Relaxed crystal structures

Co2CrO6 (P-31m), relaxed in r2SCAN:
{"group": "P-31m", "cell": {"a": 4.857, "c": 4.53}, "sites": [["Cr", "1a", 0, 0, 0], ["Co", "2c", "1/3", "2/3", 0], ["O", "6k", 0.3367, 0, 0.207]]}

MgCr2O7 (C2), relaxed in r2SCAN:
{"group": "C2", "cell": {"a": 7.253, "b": 8.089, "c": 4.833, "beta": 103.02}, "sites": [["Mg", "2a", 0, 0.315, 0], ["Cr", "4c", 0.1972, -0.0459, 0.4147], ["O", "2b", 0, -0.1414, 0.5], ["O", "4c", 0.3528, -0.0166, 0.7059], ["O", "4c", 0.133, 0.1286, 0.2642], ["O", "4c", 0.2797, -0.164, 0.2035]]}

CrV2O7 (P-1), relaxed in r2SCAN:
{"group": "P-1", "cell": {"a": 5.157, "b": 7.411, "c": 9.022, "alpha": 78.8, "beta": 89.71, "gamma": 70.4}, "sites": [["Cr", "2i", 0.2495, 0.4996, 0.7505], ["V", "2i", 0.1408, 0.7421, 0.0437], ["V", "2i", 0.3574, 0.2578, 0.457], ["O", "1a", 0, 0, 0], ["O", "1f", 0.5, 0, 0.5], ["O", "2i", 0.1011, 0.3293, 0.3162], ["O", "2i", 0.1096, 0.3508, 0.8982], ["O", "2i", 0.2264, 0.3378, 0.6112], ["O", "2i", 0.2731, 0.6609, 0.8903], ["O", "2i", 0.3943, 0.6696, 0.185], ["O", "2i", 0.396, 0.6479, 0.6029]]}

CrV2O7 (P-1), relaxed in r2SCAN:
{"group": "P-1", "cell": {"a": 5.161, "b": 5.188, "c": 7.405, "alpha": 90.17, "beta": 109.5, "gamma": 119.55}, "sites": [["Cr", "1a", 0, 0, 0], ["V", "2i", 0.1856, 0.586, 0.7578], ["O", "1g", 0, 0.5, 0.5], ["O", "2i", 0.002, 0.2949, 0.1476], ["O", "2i", 0.1627, 0.2779, 0.838], ["O", "2i", 0.4187, 0.1332, 0.1708]]}

CrV2O7 (C2/m), relaxed in r2SCAN:
{"group": "C2/m", "cell": {"a": 14.238, "b": 3.564, "c": 5.278, "beta": 91.12}, "sites": [["Cr", "2a", 0, 0, 0], ["V", "4i", 0.1607, 0, 0.5219], ["O", "2b", 0, 0.5, 0], ["O", "4i", 0.0735, 0, 0.3112], ["O", "4i", 0.1164, 0, 0.8085], ["O", "4i", 0.3005, 0, 0.524]]}

LiCuCrO4 (I-4), relaxed in r2SCAN:
{"group": "I-4", "cell": {"a": 4.658, "c": 8.023}, "sites": [["Cr", "2a", 0, 0, 0], ["Cu", "2c", 0, 0.5, 0.25], ["Li", "2d", 0, 0.5, 0.75], ["O", "8g", 0.2045, 0.2047, 0.1219]]}

CuCrO4 (I-4), relaxed in r2SCAN:
{"group": "I-4", "cell": {"a": 6.144, "c": 4.472}, "sites": [["Cu", "2a", 0, 0, 0], ["Cr", "2c", 0, 0.5, 0.25], ["O", "8g", 0.0766, 0.2962, 0.036]]}
